Relaxed point defects in AlN (P63mc)

Each is one defect in a periodic cell, named by the atoms that it adds and removes. Nearby atoms may have rearranged, and its site needn't be the most stable one. Unless it was free, the lattice is the bulk crystal's, which may come from another functional.

C in place of one N atom (Al32CN31, charge +2, atomic moments summing to 1.9 μB), loosely relaxed in r2SCAN:
64
Lattice="-1.5534 8.0718 -4.9788 -1.5534 8.0718 4.9788 7.7671 2.6906 -4.9788" pbc="T T T"
N 4.66 9.847 -8.066
Al 6.218 8.958 -7.46
Al 4.508 11.569 -7.411
N 4.664 6.278 -5.568
N 0.017 8.961 -5.571
N 3.112 8.968 -5.57
N 6.216 8.972 -5.568
N 1.555 11.66 -5.569
N 4.66 11.66 -5.554
N 3.108 14.351 -5.572
N 4.662 17.041 -5.569
Al 3.111 7.175 -4.977
Al 6.202 7.182 -4.988
Al 4.664 9.846 -4.973
Al 1.569 9.873 -4.985
Al 3.091 12.574 -4.97
Al 4.639 15.254 -4.97
N 1.552 4.484 -3.081
N 4.646 4.489 -3.085
N 0.002 7.162 -3.083
N 3.107 7.177 -3.081
N 6.204 7.188 -3.085
C -1.556 9.868 -3.096
N 1.568 9.873 -3.083
N 4.662 9.87 -3.081
N 0.018 12.568 -3.087
N 3.106 12.559 -3.078
N 1.561 15.244 -3.086
N 4.659 15.248 -3.078
Al 3.086 3.582 -2.484
Al 1.573 6.267 -2.486
Al 4.651 6.285 -2.484
Al 3.128 8.96 -2.486
Al 6.21 8.992 -2.484
Al 1.566 11.664 -2.481
Al 4.648 11.657 -2.516
Al 0.012 14.375 -2.482
Al 3.109 14.351 -2.486
Al 1.539 17.02 -2.482
Al 0.154 8.882 -2.428
Al -1.55 11.839 -2.432
N 0.002 3.609 -0.596
N 1.554 6.283 -0.594
N 0.002 8.97 -0.57
N 3.105 8.969 -0.594
N 4.645 11.65 -0.596
N -1.553 11.661 -0.575
N 1.553 11.659 -0.589
N 0.005 14.35 -0.591
Al -0.001 1.796 -0.222
Al 1.566 4.496 -0.011
Al 0 7.154 0.009
Al 3.107 7.177 -0.006
Al -1.554 9.868 0.016
Al 1.573 9.88 0.009
Al 4.658 9.852 -0.011
Al 0.02 12.566 0.006
Al 3.096 12.566 -0.009
Al -1.55 15.233 -0.007
N 0.004 7.174 1.903
N -1.554 9.868 1.919
N 1.558 9.866 1.903
Al 0.011 8.964 2.465
Al -1.556 11.674 2.463

C in place of one N atom (Al78CN77, charge -1), relaxed in r2SCAN:
156
Lattice="10.874 2.6906 4.9788 6.2137 5.3812 -9.9576 -1.5534 8.0718 9.9576" pbc="T T T"
Al 7.77 6.279 -7.462
N 10.883 6.277 -5.57
N 4.627 6.261 -5.54
N 7.797 6.262 -5.539
Al 6.211 7.178 -5.052
Al 4.652 4.482 -4.979
Al 9.325 7.175 -4.981
Al 12.431 7.178 -4.984
N 4.657 4.478 -3.077
N 7.763 4.481 -3.079
N 6.21 7.179 -3.111
N 9.322 7.181 -3.078
N 12.42 7.174 -3.083
N 15.51 7.15 -3.08
N 7.768 9.872 -3.079
N 10.862 9.87 -3.086
N 13.944 9.861 -3.081
Al 3.103 3.585 -2.49
Al 6.21 3.586 -2.493
Al 4.664 6.282 -2.511
Al 7.756 6.285 -2.515
Al 10.87 6.281 -2.497
Al 13.974 6.274 -2.494
Al 6.211 8.966 -2.511
Al 9.316 8.973 -2.495
Al 12.415 8.971 -2.494
Al 15.53 8.969 -2.484
N 1.566 0.891 -0.624
N 3.102 3.585 -0.593
N 6.211 3.586 -0.595
N 4.659 6.279 -0.602
N 7.762 6.28 -0.608
N 10.87 6.278 -0.6
N 13.972 6.273 -0.595
N 6.212 8.972 -0.601
N 9.318 8.97 -0.596
N 12.415 8.968 -0.593
N 4.661 11.668 -0.592
N 7.769 11.661 -0.594
N 10.874 11.659 -0.595
N 13.981 11.66 -0.591
Al 3.098 1.788 0.006
Al 4.654 4.483 -0.008
Al 7.762 4.489 -0.013
Al 10.872 4.485 -0.009
Al 3.106 7.177 -0.01
Al 6.211 7.178 -0.015
Al 9.315 7.175 -0.014
Al 12.424 7.175 -0.007
Al 4.661 9.875 -0.007
Al 7.765 9.868 -0.008
Al 10.87 9.866 -0.003
Al 13.972 9.864 0
Al 6.215 12.57 0.007
Al 9.321 12.558 -0.004
C 0 1.795 1.927
N 3.143 1.789 1.9
N 1.563 4.521 1.898
N 4.658 4.488 1.893
N 7.763 4.491 1.883
N 10.874 4.485 1.882
N 3.113 7.187 1.89
N 6.213 7.177 1.888
N 9.316 7.174 1.882
N 12.43 7.177 1.888
N 4.662 9.871 1.894
N 7.771 9.857 1.892
N 10.873 9.864 1.896
N 13.974 9.87 1.902
N 6.239 12.532 1.901
N 9.329 12.553 1.897
N 12.427 12.558 1.895
N 15.526 12.563 1.902
Al 3.093 3.583 2.479
Al 6.213 3.591 2.482
Al 9.318 3.59 2.477
Al 1.558 6.291 2.483
Al 4.659 6.28 2.482
Al 7.767 6.279 2.484
Al 10.873 6.279 2.475
Al 3.109 8.977 2.48
Al 6.213 8.972 2.483
Al 9.321 8.963 2.483
Al 12.427 8.967 2.487
Al 4.661 11.679 2.48
Al 7.775 11.652 2.486
Al 10.877 11.658 2.484
Al 13.979 11.662 2.488
Al 9.333 14.351 2.487
Al 12.433 14.353 2.486
N -0.002 3.627 4.417
N 3.104 3.59 4.386
N 6.21 3.59 4.381
N 9.307 3.584 4.354
N 1.557 6.292 4.384
N 4.66 6.281 4.383
N 7.768 6.278 4.383
N 10.873 6.292 4.352
N 3.108 8.974 4.38
N 6.214 8.969 4.384
N 9.32 8.968 4.381
N 12.427 8.971 4.383
N 4.659 11.662 4.387
N 7.774 11.653 4.387
N 10.876 11.658 4.384
N 13.98 11.665 4.387
N 12.429 14.351 4.383
Al 1.553 4.495 4.977
Al 4.657 4.485 4.971
Al 7.775 4.48 4.982
Al 10.874 4.485 5.001
Al 3.108 7.182 4.972
Al 6.218 7.173 4.975
Al 9.33 7.168 4.982
Al 12.416 7.17 4.982
Al 1.551 9.866 4.971
Al 4.661 9.871 4.971
Al 7.77 9.863 4.974
Al 10.874 9.863 4.973
Al 6.218 12.554 4.977
Al 9.322 12.556 4.973
Al 12.427 12.561 4.975
Al 13.982 15.261 4.984
N -0.001 7.172 6.866
N 3.106 7.179 6.872
N 6.213 7.176 6.874
N 9.307 7.209 6.876
N 1.556 9.866 6.865
N 4.66 9.866 6.871
N 7.761 9.874 6.873
N 10.871 9.874 6.873
N 9.316 12.559 6.873
N 12.421 12.552 6.873
Al 1.552 6.282 7.466
Al 4.66 6.281 7.462
Al 7.779 6.272 7.459
Al 10.873 6.283 7.473
Al 0.001 8.967 7.457
Al 3.105 8.971 7.465
Al 6.213 8.968 7.461
Al 9.315 8.978 7.464
Al 7.761 11.663 7.462
Al 10.87 11.661 7.459
N 3.11 8.97 9.362
N 6.215 8.969 9.36
N 9.317 8.981 9.362
N 7.764 11.663 9.359
N 10.871 11.662 9.357
Al 6.216 7.175 9.951
Al 9.319 7.185 9.958
Al 4.661 9.865 9.954
Al 7.766 9.87 9.951
Al 10.873 9.869 9.95
N 7.768 9.866 11.845
N 4.672 9.868 11.852
Al 9.32 8.974 12.446

C in place of one N atom (Al78CN77, atomic moments summing to 0.6 μB), relaxed in r2SCAN:
156
Lattice="10.874 2.6906 4.9788 6.2137 5.3812 -9.9576 -1.5534 8.0718 9.9576" pbc="T T T"
Al 7.833 6.243 -7.493
N 4.64 6.27 -5.557
N 7.773 6.276 -5.579
N 10.877 6.277 -5.569
Al 4.656 4.478 -4.976
Al 6.208 7.179 -5.011
Al 9.323 7.178 -4.985
Al 12.428 7.175 -4.977
N 4.658 4.483 -3.077
N 7.763 4.489 -3.083
N 15.507 7.143 -3.076
N 6.211 7.178 -3.097
N 9.316 7.175 -3.084
N 12.417 7.172 -3.076
N 7.764 9.868 -3.081
N 10.858 9.867 -3.082
N 13.933 9.863 -3.079
Al 3.107 3.588 -2.487
Al 6.213 3.59 -2.491
Al 4.661 6.282 -2.498
Al 7.759 6.283 -2.497
Al 10.865 6.277 -2.488
Al 13.964 6.262 -2.484
Al 15.465 8.937 -2.486
Al 6.21 8.968 -2.499
Al 9.312 8.968 -2.492
Al 12.4 8.966 -2.487
N 1.571 0.888 -0.593
N 3.108 3.589 -0.588
N 6.215 3.589 -0.59
N 4.66 6.281 -0.595
N 7.764 6.28 -0.594
N 10.87 6.277 -0.587
N 13.974 6.274 -0.585
N 6.212 8.969 -0.596
N 9.319 8.965 -0.592
N 12.418 8.967 -0.587
N 4.661 11.661 -0.587
N 7.773 11.655 -0.595
N 10.875 11.658 -0.592
N 13.979 11.661 -0.59
Al 3.124 1.796 0.001
Al 1.562 4.493 0.008
Al 4.663 4.488 -0.001
Al 7.765 4.488 0.001
Al 10.873 4.485 0.005
Al 3.109 7.179 -0.002
Al 6.212 7.177 -0.003
Al 9.317 7.174 0
Al 12.423 7.175 0.002
Al 4.661 9.865 0
Al 7.767 9.862 -0.003
Al 10.869 9.866 0.001
Al 13.97 9.869 0.002
Al 6.222 12.543 0.001
Al 9.324 12.555 -0.002
N 3.153 1.793 1.893
N 1.57 4.525 1.9
N 4.663 4.488 1.898
N 7.769 4.486 1.902
N 10.877 4.483 1.911
N 3.115 7.188 1.897
N 6.216 7.176 1.897
N 9.322 7.171 1.902
N 12.427 7.176 1.903
N 4.663 9.869 1.899
N 7.774 9.854 1.896
N 10.874 9.864 1.899
N 13.977 9.868 1.901
N 6.239 12.521 1.893
N 9.328 12.553 1.898
N 12.428 12.557 1.898
N 15.529 12.56 1.901
C -0.011 1.801 1.984
Al 3.104 3.589 2.484
Al 6.213 3.588 2.488
Al 9.319 3.587 2.489
Al 1.562 6.302 2.491
Al 4.662 6.281 2.487
Al 7.766 6.28 2.492
Al 10.875 6.281 2.488
Al 3.11 8.977 2.488
Al 6.215 8.97 2.487
Al 9.324 8.965 2.49
Al 12.427 8.971 2.491
Al 7.783 11.642 2.489
Al 4.66 11.666 2.486
Al 10.878 11.657 2.49
Al 13.979 11.661 2.49
Al 9.345 14.347 2.489
Al 12.432 14.349 2.491
N -0.002 3.61 4.399
N 3.105 3.589 4.385
N 6.211 3.586 4.386
N 9.32 3.585 4.399
N 1.556 6.287 4.39
N 4.661 6.28 4.387
N 7.768 6.278 4.392
N 10.877 6.281 4.398
N 3.108 8.973 4.388
N 6.215 8.97 4.388
N 9.321 8.969 4.388
N 12.427 8.973 4.388
N 4.659 11.661 4.387
N 7.77 11.658 4.387
N 10.873 11.659 4.389
N 13.979 11.664 4.389
N 12.426 14.349 4.389
Al 10.891 4.475 4.93
Al 1.558 4.492 4.978
Al 4.657 4.485 4.976
Al 7.758 4.486 4.987
Al 3.11 7.18 4.978
Al 6.213 7.177 4.98
Al 9.315 7.18 4.987
Al 1.554 9.864 4.98
Al 4.662 9.868 4.977
Al 7.768 9.867 4.98
Al 10.873 9.867 4.98
Al 6.213 12.554 4.974
Al 9.32 12.556 4.979
Al 12.424 12.555 4.981
Al 13.979 15.237 4.989
N 0.001 7.173 6.88
N 3.106 7.178 6.876
N 6.21 7.178 6.878
N 9.299 7.216 6.879
N 1.556 9.866 6.88
N 4.661 9.869 6.876
N 7.759 9.88 6.879
N 10.872 9.873 6.881
N 12.419 12.547 6.88
N 9.316 12.558 6.88
Al 1.557 6.277 7.466
Al 4.659 6.28 7.466
Al 7.767 6.278 7.467
Al 10.869 6.356 7.47
Al 0.009 8.964 7.461
Al 3.112 8.969 7.465
Al 6.213 8.971 7.466
Al 9.31 8.992 7.472
Al 7.761 11.668 7.469
Al 10.868 11.661 7.472
N 3.115 8.967 9.363
N 6.218 8.97 9.366
N 9.318 8.978 9.371
N 7.765 11.664 9.371
N 10.872 11.661 9.373
Al 6.213 7.176 9.956
Al 9.313 7.183 9.96
Al 4.666 9.866 9.956
Al 7.766 9.87 9.961
Al 10.874 9.867 9.959
N 4.675 9.868 11.854
N 7.77 9.868 11.861
Al 9.321 8.969 12.45

Pd in place of one Al atom (Al31N32Pd, charge -1, atomic moments summing to 1.7 μB), loosely relaxed in r2SCAN:
64
Lattice="-1.5534 8.0718 -4.9788 -1.5534 8.0718 4.9788 7.7671 2.6906 -4.9788" pbc="T T T"
N 4.66 9.875 -8.064
Al 3.113 8.972 -7.466
Al 6.21 8.977 -7.466
Al 4.648 11.661 -7.452
N 0.278 8.797 -5.661
N 4.652 6.286 -5.57
N 3.159 8.97 -5.573
N 6.2 9.007 -5.575
N 1.546 11.654 -5.571
N 3.1 14.352 -5.576
N 4.663 17.045 -5.571
N 4.637 11.666 -5.544
Al 3.099 7.178 -4.99
Al 6.186 7.21 -4.974
Al 1.597 9.851 -4.981
Al 4.668 9.882 -4.975
Al 3.09 12.564 -4.983
Al 4.644 15.256 -4.983
N 1.561 4.485 -3.085
N 4.65 4.489 -3.075
N 0.007 7.165 -3.074
N 3.106 7.177 -3.089
N 6.203 7.183 -3.072
N 1.563 9.863 -3.077
N 4.663 9.861 -3.086
N -0.007 12.551 -3.083
N 3.086 12.57 -3.096
N 1.548 15.249 -3.075
N 4.636 15.26 -3.098
N -1.553 9.866 -2.847
Al 3.102 3.582 -2.491
Al 1.56 6.274 -2.488
Al 4.656 6.28 -2.493
Al 0.013 8.96 -2.473
Al 3.115 8.968 -2.489
Al 6.216 8.976 -2.49
Al -1.562 11.671 -2.47
Al 1.547 11.657 -2.489
Al 4.642 11.661 -2.506
Al -0.002 14.343 -2.486
Al 3.102 14.353 -2.487
N -0.037 3.833 -0.663
N 4.464 11.579 -0.66
N 1.575 6.296 -0.596
N 3.107 8.948 -0.596
N 0.017 8.961 -0.567
N -1.567 11.677 -0.563
N 1.527 11.651 -0.597
N 0.027 14.299 -0.593
Pd 0.065 1.783 -0.029
Al 1.549 4.5 -0.002
Al 0.006 7.165 -0.011
Al 3.11 7.177 0.005
Al -1.555 9.867 -0.017
Al 1.567 9.866 -0.01
Al 4.655 9.866 -0.003
Al -0.002 12.538 0.005
Al 3.077 12.566 0.002
Al -1.52 15.208 0.001
N 0.001 7.149 1.875
N -1.545 9.865 1.91
N 1.576 9.875 1.877
Al 0.037 8.945 2.471
Al -1.566 11.683 2.477

Pd in place of one Al atom (Al31N32Pd, charge +1, atomic moments summing to 1.6 μB), relaxed in r2SCAN:
64
Lattice="-1.5534 8.0718 -4.9788 -1.5534 8.0718 4.9788 7.7671 2.6906 -4.9788" pbc="T T T"
N 4.662 9.86 -8.055
Al 6.215 8.969 -7.464
Al 4.622 11.638 -7.466
N 4.664 6.278 -5.569
N 0.17 8.872 -5.598
N 3.131 8.968 -5.573
N 6.212 8.99 -5.573
N 1.558 11.659 -5.57
N 4.668 11.671 -5.568
N 3.104 14.353 -5.569
N 4.665 17.039 -5.57
Al 4.601 4.503 -4.958
Al 3.105 7.177 -4.983
Al 6.17 7.219 -4.958
Al 1.614 9.883 -4.959
Al 4.667 9.872 -4.987
Al 3.106 12.568 -4.989
Al 4.651 15.243 -4.989
N 1.559 4.487 -3.09
N 4.652 4.489 -3.072
N 0.005 7.166 -3.073
N 3.11 7.175 -3.088
N 6.207 7.181 -3.072
N 1.565 9.868 -3.073
N 4.662 9.862 -3.09
N 0.006 12.559 -3.076
N 3.1 12.561 -3.091
N 1.555 15.247 -3.077
N 4.654 15.252 -3.091
N -1.553 9.866 -3.045
Al 3.102 3.584 -2.491
Al 1.567 6.277 -2.491
Al 4.655 6.282 -2.484
Al 0.042 8.946 -2.486
Al 3.116 8.96 -2.49
Al 6.215 8.976 -2.491
Al 4.624 11.64 -2.521
Al -1.553 11.705 -2.487
Al 1.555 11.66 -2.485
Al 0.008 14.352 -2.489
Al 3.107 14.352 -2.491
Al 1.556 17.035 -2.488
N 0.003 3.786 -0.619
N 1.565 6.296 -0.595
N -0.007 8.974 -0.588
N 3.098 8.952 -0.595
N -1.559 11.649 -0.589
N 4.491 11.56 -0.619
N 1.536 11.653 -0.594
N 0.014 14.331 -0.594
Pd -0.007 1.799 -0.089
Al 1.602 4.527 0.019
Al 0.003 7.171 -0.009
Al 3.109 7.175 0.006
Al 4.65 9.805 0.019
Al -1.552 9.866 0.022
Al 1.56 9.867 -0.009
Al -0.001 12.548 -0.008
Al -1.536 15.188 0.02
N 0.004 7.167 1.889
N 1.563 9.868 1.889
N -1.553 9.866 1.979
Al 0.038 8.948 2.458
Al -1.553 11.702 2.458

Pd in place of one Al atom (Al31N32Pd, charge +3), relaxed in r2SCAN:
64
Lattice="-1.5534 8.0718 -4.9788 -1.5534 8.0718 4.9788 7.7671 2.6906 -4.9788" pbc="T T T"
N 4.661 9.857 -8.06
Al 6.217 8.963 -7.47
Al 4.598 11.62 -7.459
N 4.66 6.278 -5.579
N 0.052 8.939 -5.604
N 3.103 8.964 -5.584
N 6.219 8.97 -5.579
N 1.561 11.663 -5.578
N 4.668 11.661 -5.58
N 3.104 14.352 -5.575
N 4.662 17.033 -5.578
Al 4.584 4.528 -4.95
Al 3.1 7.179 -4.983
Al 6.138 7.219 -4.95
Al 1.628 9.912 -4.951
Al 4.662 9.861 -5
Al 3.113 12.572 -4.996
Al 4.65 15.234 -4.996
N 1.56 4.488 -3.1
N 4.657 4.486 -3.082
N 0 7.168 -3.084
N 3.109 7.174 -3.091
N 6.21 7.176 -3.082
N -1.549 9.863 -3.076
N 1.559 9.869 -3.084
N 4.66 9.858 -3.1
N 0.007 12.56 -3.081
N 3.102 12.557 -3.092
N 1.556 15.245 -3.094
N 4.657 15.25 -3.092
Al 4.641 11.645 -2.601
Al 3.102 3.587 -2.499
Al 1.566 6.276 -2.506
Al 4.652 6.282 -2.486
Al 0.068 8.929 -2.48
Al 3.115 8.958 -2.506
Al 6.212 8.973 -2.499
Al -1.551 11.732 -2.48
Al 1.559 11.66 -2.491
Al 0.01 14.363 -2.501
Al 3.103 14.352 -2.505
Al 1.548 17.025 -2.501
N 0.01 3.675 -0.633
N 1.547 6.282 -0.607
N -0.004 8.971 -0.599
N 3.1 8.972 -0.607
N 4.589 11.607 -0.633
N -1.551 11.652 -0.601
N 1.555 11.654 -0.6
N 0.002 14.356 -0.605
Pd -0.018 1.804 -0.09
Al 1.639 4.531 0.031
Al -0.003 7.171 -0.012
Al 3.112 7.172 -0.002
Al 4.663 9.769 0.031
Al -1.552 9.865 -0.012
Al 1.555 9.87 -0.011
Al 0.005 12.557 -0.021
Al -1.556 15.159 0.028
N -0.001 7.17 1.89
N -1.555 9.866 1.917
N 1.557 9.869 1.89
Al 0.016 8.959 2.384
Al -1.551 11.682 2.378

Pd in place of one Al atom (Al31N32Pd, charge -3), loosely relaxed in r2SCAN:
64
Lattice="-1.5534 8.0718 -4.9788 -1.5534 8.0718 4.9788 7.7671 2.6906 -4.9788" pbc="T T T"
N 4.649 9.858 -8.044
Al 6.213 8.97 -7.454
Al 3.095 8.974 -7.444
Al 4.639 11.647 -7.435
N 0.236 8.828 -5.734
N 4.644 6.289 -5.563
N 3.123 8.969 -5.552
N 6.195 8.996 -5.567
N 1.547 11.658 -5.573
N 3.107 14.349 -5.574
N 4.66 17.052 -5.571
N 4.573 11.623 -5.512
Al 4.686 4.479 -4.986
Al -0.009 7.213 -4.978
Al 3.092 7.184 -4.975
Al 6.23 7.159 -4.984
Al 1.505 9.859 -4.973
Al 4.65 9.861 -4.963
Al 3.076 12.556 -4.97
Al 4.647 15.273 -4.979
N 1.578 4.485 -3.097
N 4.646 4.485 -3.072
N 0.019 7.149 -3.061
N 3.111 7.172 -3.072
N 6.205 7.19 -3.071
N 4.672 9.847 -3.088
N 1.587 9.863 -3.055
N 0.005 12.573 -3.059
N 3.079 12.583 -3.093
N 1.545 15.254 -3.064
N 4.621 15.262 -3.103
Al 3.101 3.582 -2.488
Al 1.563 6.253 -2.466
Al 4.67 6.273 -2.492
Al 0.013 8.96 -2.479
Al 3.133 8.971 -2.466
Al 6.219 8.978 -2.486
Al -1.554 11.662 -2.48
Al 1.554 11.661 -2.473
Al 4.668 11.671 -2.513
Al -0.009 14.359 -2.467
Al 3.101 14.356 -2.478
N -1.565 9.851 -2.429
N -0.018 3.85 -0.743
N 4.452 11.555 -0.715
N 1.596 6.267 -0.576
N 3.135 8.936 -0.576
N 1.527 11.661 -0.587
N 0.011 14.335 -0.576
N 0.088 8.918 -0.545
N -1.564 11.747 -0.545
Al -1.554 9.863 -0.205
Al 1.517 4.43 0.008
Al 0.021 7.14 -0.008
Al 3.112 7.171 0.014
Al 1.592 9.865 -0.007
Al 4.68 9.917 0.002
Al 0 12.564 0.007
Pd 0.103 1.822 0.372
N -1.556 9.868 1.797
N -0.001 7.143 1.871
N 1.581 9.884 1.872
Al -0.005 8.972 2.435
Al -1.56 11.653 2.447

Pd in place of one Al atom (Al31N32Pd, charge -2, atomic moments summing to 0.8 μB), loosely relaxed in r2SCAN:
64
Lattice="-1.5534 8.0718 -4.9788 -1.5534 8.0718 4.9788 7.7671 2.6906 -4.9788" pbc="T T T"
N 4.659 9.875 -8.058
Al 3.106 8.975 -7.457
Al 6.214 8.979 -7.464
Al 4.632 11.655 -7.418
N 0.212 8.856 -5.688
N 4.649 6.283 -5.562
N 3.138 8.965 -5.563
N 6.209 8.988 -5.571
N 1.55 11.656 -5.568
N 3.108 14.351 -5.573
N 4.661 17.055 -5.566
N 4.592 11.629 -5.513
Al 0.016 7.19 -4.993
Al 3.103 7.181 -4.979
Al 6.219 7.166 -4.984
Al 1.546 9.853 -4.983
Al 4.66 9.859 -4.963
Al 3.083 12.558 -4.968
Al 4.644 15.274 -4.969
N 1.57 4.49 -3.087
N 4.647 4.487 -3.07
N 0.011 7.172 -3.076
N 3.109 7.174 -3.077
N 6.212 7.182 -3.072
N 4.671 9.846 -3.085
N 1.577 9.864 -3.066
N -0.004 12.556 -3.072
N 3.082 12.579 -3.092
N 1.549 15.251 -3.072
N 4.631 15.264 -3.091
Al 3.101 3.584 -2.484
Al 1.558 6.267 -2.48
Al 4.665 6.275 -2.491
Al 3.126 8.97 -2.477
Al 6.219 8.976 -2.484
N -1.548 9.853 -2.518
Al 1.555 11.659 -2.478
Al 4.665 11.668 -2.516
Al -0.001 14.35 -2.478
Al 3.104 14.354 -2.479
Al 0.037 8.959 -2.44
Al -1.556 11.678 -2.438
N -0.012 3.778 -0.714
N 4.462 11.566 -0.703
N 1.579 6.27 -0.586
N 3.117 8.937 -0.586
N 1.523 11.657 -0.588
N 0.022 14.329 -0.586
N 0.074 8.924 -0.533
N -1.566 11.732 -0.532
Al -1.552 9.861 -0.156
Al 1.537 4.454 -0.002
Al 0.017 7.147 0.008
Al 3.109 7.168 0.008
Al 1.583 9.866 0.006
Al 4.657 9.893 -0.012
Al 3.112 12.548 -0.005
Al 0.002 12.561 0.014
Pd 0.01 1.867 0.285
N -1.552 9.862 1.819
N 0.003 7.146 1.887
N 1.579 9.882 1.885
Al -1.559 11.646 2.439
Al 0 8.971 2.459

Pd in place of one Al atom (Al31N32Pd, atomic moments summing to 2.4 μB), relaxed in r2SCAN:
64
Lattice="-1.5534 8.0718 -4.9788 -1.5534 8.0718 4.9788 7.7671 2.6906 -4.9788" pbc="T T T"
N 4.661 9.869 -8.06
Al 6.215 8.974 -7.468
Al 4.638 11.647 -7.438
N 4.664 6.278 -5.569
N 0.167 8.874 -5.638
N 3.131 8.965 -5.575
N 6.211 8.992 -5.576
N 1.554 11.659 -5.571
N 3.106 14.352 -5.575
N 4.662 17.042 -5.571
N 4.644 11.658 -5.543
Al 3.108 7.176 -4.985
Al 6.192 7.207 -4.975
Al 1.593 9.871 -4.975
Al 4.664 9.868 -4.979
Al 3.099 12.565 -4.982
Al 4.65 15.251 -4.981
N 1.566 4.49 -3.091
N 4.659 4.485 -3.079
N 0.006 7.174 -3.079
N 3.111 7.174 -3.089
N 6.214 7.178 -3.079
N 1.559 9.864 -3.079
N 4.662 9.854 -3.091
N -0.002 12.556 -3.081
N 3.092 12.565 -3.092
N 1.555 15.247 -3.081
N 4.646 15.258 -3.092
N -1.551 9.865 -2.863
Al 3.106 3.586 -2.493
Al 1.563 6.277 -2.492
Al 4.662 6.278 -2.493
Al 0.027 8.955 -2.458
Al 3.114 8.963 -2.492
Al 6.216 8.973 -2.493
Al -1.553 11.686 -2.459
Al 1.551 11.658 -2.49
Al 4.644 11.652 -2.532
Al 0.005 14.35 -2.491
Al 3.107 14.351 -2.491
Al 1.557 17.038 -2.491
N 0 3.778 -0.661
N 4.496 11.565 -0.661
N 1.567 6.294 -0.597
N 0.013 8.963 -0.564
N 3.101 8.95 -0.597
N -1.559 11.676 -0.564
N 1.533 11.653 -0.597
N 0.017 14.333 -0.596
Pd 0.001 1.794 0.004
Al 1.577 4.511 0.004
Al 0.005 7.168 -0.004
Al 3.111 7.174 0.001
Al 4.65 9.834 0.004
Al -1.554 9.867 -0.015
Al 1.564 9.866 -0.004
Al 0.001 12.554 -0.001
Al 3.069 12.561 0.004
Al -1.537 15.212 0.004
N 0.004 7.16 1.886
N -1.552 9.866 1.904
N 1.57 9.873 1.887
Al 0.02 8.959 2.447
Al -1.554 11.679 2.447

Pd in place of one Al atom (Al31N32Pd, charge +2, atomic moments summing to 0.8 μB), loosely relaxed in r2SCAN:
64
Lattice="-1.5534 8.0718 -4.9788 -1.5534 8.0718 4.9788 7.7671 2.6906 -4.9788" pbc="T T T"
N 4.665 9.866 -8.053
Al 6.216 8.966 -7.463
Al 4.611 11.637 -7.458
N 4.652 6.285 -5.57
N 0.157 8.876 -5.596
N 3.13 8.968 -5.573
N 6.216 8.978 -5.571
N 1.552 11.655 -5.567
N 4.667 11.669 -5.567
N 3.101 14.355 -5.567
N 4.665 17.045 -5.568
Al 3.1 7.18 -4.978
Al 4.67 9.87 -4.985
Al 3.104 12.572 -4.989
Al 4.647 15.243 -4.989
Al 4.587 4.53 -4.944
Al 6.138 7.22 -4.944
Al 1.634 9.89 -4.948
N 1.554 4.483 -3.083
N 4.65 4.492 -3.068
N 0.005 7.164 -3.073
N 3.106 7.177 -3.083
N 6.203 7.182 -3.068
N -1.546 9.862 -3.069
N 1.566 9.869 -3.073
N 4.663 9.868 -3.083
N 0.002 12.554 -3.074
N 3.099 12.563 -3.09
N 1.552 15.249 -3.08
N 4.652 15.252 -3.09
Al 4.631 11.654 -2.555
Al 3.1 3.581 -2.488
Al 1.565 6.275 -2.492
Al 4.649 6.286 -2.477
Al 0.055 8.938 -2.484
Al 3.117 8.962 -2.492
Al 6.217 8.979 -2.489
Al -1.558 11.714 -2.48
Al 1.558 11.66 -2.484
Al 0.009 14.353 -2.49
Al 3.101 14.355 -2.493
Al 1.557 17.033 -2.49
N -0.037 3.708 -0.613
N 1.552 6.282 -0.596
N -0.004 8.973 -0.592
N 3.105 8.971 -0.595
N 4.544 11.633 -0.613
N -1.556 11.65 -0.588
N 1.549 11.655 -0.592
N 0.014 14.332 -0.594
Pd 0.025 1.784 -0.111
Al 1.608 4.517 0.032
Al -0.001 7.171 -0.007
Al 3.111 7.174 0.009
Al 4.662 9.804 0.031
Al -1.55 9.865 0.01
Al 1.558 9.87 -0.007
Al 0.003 12.547 -0.006
Al -1.533 15.164 0.031
N 0.004 7.165 1.89
N 1.565 9.868 1.891
N -1.546 9.863 1.961
Al 0.041 8.946 2.43
Al -1.563 11.689 2.425

Co in place of one Al atom (Al31CoN32, atomic moments summing to 3.6 μB), loosely relaxed in r2SCAN:
64
Lattice="-1.5534 8.0718 -4.9788 -1.5534 8.0718 4.9788 7.7671 2.6906 -4.9788" pbc="T T T"
N 4.662 9.867 -8.053
Al 6.217 8.971 -7.466
Al 4.647 11.659 -7.463
N 4.664 6.277 -5.568
N 0.039 8.941 -5.61
N 3.112 8.968 -5.571
N 6.214 8.975 -5.569
N 1.559 11.656 -5.571
N 4.657 11.658 -5.564
N 3.111 14.349 -5.57
N 4.666 17.038 -5.569
Al 3.107 7.175 -4.982
Al 6.208 7.182 -4.978
Al 1.556 9.864 -4.982
Al 4.66 9.866 -4.979
Al 3.107 12.557 -4.98
Al 4.66 15.247 -4.977
N 1.555 4.485 -3.078
N 4.656 4.486 -3.083
N 0.001 7.177 -3.081
N 3.109 7.175 -3.083
N 6.212 7.18 -3.081
N 1.555 9.866 -3.084
N 4.661 9.865 -3.08
N 0.002 12.557 -3.075
N 3.106 12.557 -3.081
N 1.557 15.246 -3.079
N 4.661 15.249 -3.078
N -1.566 9.878 -3.027
Al 3.107 3.586 -2.492
Al 1.556 6.28 -2.492
Al 4.662 6.278 -2.491
Al 0.001 8.971 -2.498
Al 3.108 8.968 -2.493
Al 6.216 8.972 -2.491
Al -1.556 11.676 -2.48
Al 1.556 11.657 -2.489
Al 4.662 11.66 -2.498
Al 3.11 14.349 -2.489
Al 0.004 14.352 -2.49
Al 1.554 17.039 -2.491
N 0.019 3.649 -0.593
N 1.561 6.287 -0.593
N 0.002 8.969 -0.596
N 3.104 8.959 -0.594
N 4.623 11.612 -0.601
N -1.552 11.666 -0.582
N 1.552 11.658 -0.591
N 0.005 14.345 -0.591
Co -0.005 1.799 -0.01
Al 1.577 4.501 0.008
Al 0.003 7.177 -0.007
Al 3.111 7.174 0.001
Al 4.658 9.84 0.008
Al -1.554 9.867 -0.009
Al 1.555 9.864 -0.008
Al 0.003 12.557 0.001
Al 3.105 12.557 -0.002
Al -1.549 15.241 0
N 0.002 7.168 1.89
N -1.553 9.868 1.894
N 1.561 9.869 1.889
Al 0.006 8.967 2.461
Al -1.552 11.659 2.486
